Relaxed structures: Fm-3m HgF2(100) on P63/mmc MoSe2(0001)

3 cells of HgF2(100) on 5 of MoSe2(0001), with [001] along [1-100]; the film is strained by +3.5% and −0.4% in the plane and −1.4% along its normal. The learned potential PET-MAD placed the film on the substrate, for up to three pairs of terminations. DFT then relaxed up to 6 Å on each side of the interface, with the rest of the substrate held and the rest of the film rigid, and the same atoms of each slab alone.

The interface (48 F, 24 Hg, 20 Mo and 40 Se atoms), relaxed in r2SCAN+rVV10:
132
Lattice="0 5.733 0 -8.2749 -2.8665 0 0 0 60.48" pbc="T T F"
Se -6.615 -1.911 6.657
Se -8.27 0.955 6.657
Se -4.96 0.955 6.657
Se -1.65 0.955 6.657
Se -3.305 3.822 6.657
Mo -8.272 -0.956 8.312
Mo -4.962 -0.956 8.312
Mo -6.617 1.91 8.312
Mo -3.307 1.91 8.312
Mo -1.652 4.777 8.312
Se -6.617 -1.912 9.961
Se -8.273 0.954 9.961
Se -4.963 0.954 9.961
Se -1.653 0.954 9.961
Se -3.308 3.821 9.961
Se -4.965 -0.956 13.245
Se -6.62 1.911 13.245
Se -3.31 1.911 13.245
Se 0 1.911 13.245
Se -1.655 4.777 13.245
Mo -6.62 -1.911 14.905
Mo -4.965 0.956 14.905
Mo -1.655 0.956 14.905
Mo -3.31 3.822 14.905
Mo 0 3.822 14.905
Se -4.965 -0.956 16.564
Se -6.62 1.911 16.564
Se -3.31 1.911 16.564
Se 0 1.911 16.564
Se -1.655 4.777 16.564
Se -6.62 -1.911 19.808
Se -4.965 0.956 19.808
Se -1.655 0.956 19.808
Se -3.31 3.822 19.808
Se 0 3.822 19.808
Mo -4.965 -0.956 21.468
Mo -6.62 1.911 21.468
Mo -3.31 1.911 21.468
Mo 0 1.911 21.468
Mo -1.655 4.777 21.468
Se -6.62 -1.911 23.127
Se -4.965 0.956 23.127
Se -1.655 0.956 23.127
Se -3.31 3.822 23.127
Se 0 3.822 23.127
Se -8.26 -0.968 26.389
Se -4.949 -0.979 26.393
Se -6.603 1.893 26.387
Se -3.296 1.896 26.394
Se -1.643 4.767 26.393
Mo -6.61 -1.931 28.043
Mo -8.259 0.946 28.04
Mo -4.953 0.933 28.044
Mo -1.64 0.948 28.046
Mo -3.294 3.804 28.051
Se -8.258 -0.958 29.697
Se -4.957 -0.983 29.699
Se -6.599 1.89 29.7
Se -3.305 1.889 29.701
Se -1.635 4.773 29.699
F -7.695 -2.45 32.173
F -4.957 0.6 32.236
F -2.051 3.256 32.192
Hg -6.014 -0.658 33.438
Hg -3.251 2.148 33.424
Hg -0.518 4.995 33.42
F -7.141 -1.838 34.749
F -1.656 0.924 34.801
F -7.193 0.973 34.824
F -4.387 1.014 34.808
F -4.423 3.82 34.758
F -1.651 3.851 34.775
Hg -3.106 -0.522 36.19
Hg -0.351 2.334 36.184
Hg -5.862 2.353 36.184
F -7.266 -1.993 37.485
F -7.268 0.878 37.525
F -4.509 0.88 37.505
F -1.744 0.884 37.527
F -4.508 3.75 37.508
F -1.751 3.747 37.488
Hg -5.882 -0.548 38.88
Hg -3.124 2.318 38.88
Hg -0.366 5.185 38.88
F -7.262 -1.982 40.245
F -7.262 0.885 40.245
F -4.503 0.885 40.245
F -1.745 0.885 40.245
F -4.503 3.751 40.245
F -1.745 3.751 40.245
Hg -3.124 -0.548 41.611
Hg -5.882 2.318 41.611
Hg -0.366 2.318 41.611
F -7.262 -1.982 42.976
F -7.262 0.885 42.976
F -4.503 0.885 42.976
F -1.745 0.885 42.976
F -4.503 3.751 42.976
F -1.745 3.751 42.976
Hg -5.882 -0.548 44.342
Hg -3.124 2.318 44.342
Hg -0.366 5.185 44.342
F -7.262 -1.982 45.707
F -7.262 0.885 45.707
F -4.503 0.885 45.707
F -1.745 0.885 45.707
F -4.503 3.751 45.707
F -1.745 3.751 45.707
Hg -3.124 -0.548 47.073
Hg -5.882 2.318 47.073
Hg -0.366 2.318 47.073
F -7.262 -1.982 48.438
F -7.262 0.885 48.438
F -4.503 0.885 48.438
F -1.745 0.885 48.438
F -4.503 3.751 48.438
F -1.745 3.751 48.438
Hg -5.894 -0.57 49.797
Hg -3.135 2.296 49.797
Hg -0.377 5.163 49.797
F -7.315 -2.022 51.141
F -4.556 0.844 51.141
F -1.798 3.711 51.141
F -7.36 0.766 51.166
F -1.843 0.767 51.166
F -4.602 3.633 51.166
Hg -2.955 -0.352 52.584
Hg -5.713 2.515 52.584
Hg -0.196 2.515 52.584
F -6.867 1.31 53.743
F -1.35 1.31 53.743
F -4.108 4.176 53.743

The strained slab of Fm-3m HgF2(100) alone (48 F and 24 Hg atoms), relaxed in r2SCAN+rVV10:
72
Lattice="0 5.733 0 -8.2749 -2.8665 0 0 0 34.56" pbc="T T F"
F -6.811 -1.494 6.52
F -4.072 1.382 6.525
F -1.3 4.24 6.527
Hg -5.684 -0.328 7.706
Hg -2.933 2.54 7.707
Hg -0.166 5.405 7.708
F -7.327 -2.066 9.091
F -4.571 0.803 9.09
F -7.3 0.868 9.147
F -1.772 0.863 9.141
F -4.543 3.728 9.138
F -1.819 3.666 9.09
Hg -3.106 -0.536 10.469
Hg -5.864 2.324 10.482
Hg -0.352 2.336 10.477
F -7.232 -1.938 11.819
F -7.229 0.922 11.845
F -4.461 0.92 11.803
F -1.705 0.921 11.845
F -4.464 3.796 11.847
F -1.715 3.796 11.8
Hg -5.855 -0.518 13.184
Hg -3.096 2.349 13.184
Hg -0.338 5.215 13.184
F -7.234 -1.951 14.55
F -7.234 0.915 14.55
F -4.476 0.915 14.55
F -1.717 0.915 14.55
F -4.476 3.782 14.55
F -1.717 3.782 14.55
Hg -3.096 -0.518 15.915
Hg -5.855 2.349 15.915
Hg -0.338 2.349 15.915
F -7.234 -1.951 17.281
F -7.234 0.915 17.281
F -4.476 0.915 17.281
F -1.717 0.915 17.281
F -4.476 3.782 17.281
F -1.717 3.782 17.281
Hg -5.855 -0.518 18.646
Hg -3.096 2.349 18.646
Hg -0.338 5.215 18.646
F -7.234 -1.951 20.012
F -7.234 0.915 20.012
F -4.476 0.915 20.012
F -1.717 0.915 20.012
F -4.476 3.782 20.012
F -1.717 3.782 20.012
Hg -3.096 -0.518 21.378
Hg -5.855 2.349 21.378
Hg -0.338 2.349 21.378
F -7.234 -1.951 22.743
F -7.234 0.915 22.743
F -4.476 0.915 22.743
F -1.717 0.915 22.743
F -4.476 3.782 22.743
F -1.717 3.782 22.743
Hg -5.866 -0.54 24.102
Hg -3.108 2.327 24.102
Hg -0.349 5.193 24.102
F -7.287 -1.992 25.446
F -4.529 0.875 25.446
F -1.77 3.741 25.446
F -7.332 0.797 25.471
F -1.815 0.797 25.471
F -4.574 3.663 25.471
Hg -2.927 -0.321 26.889
Hg -5.685 2.545 26.889
Hg -0.169 2.545 26.889
F -6.839 1.34 28.048
F -1.322 1.34 28.048
F -4.081 4.207 28.048
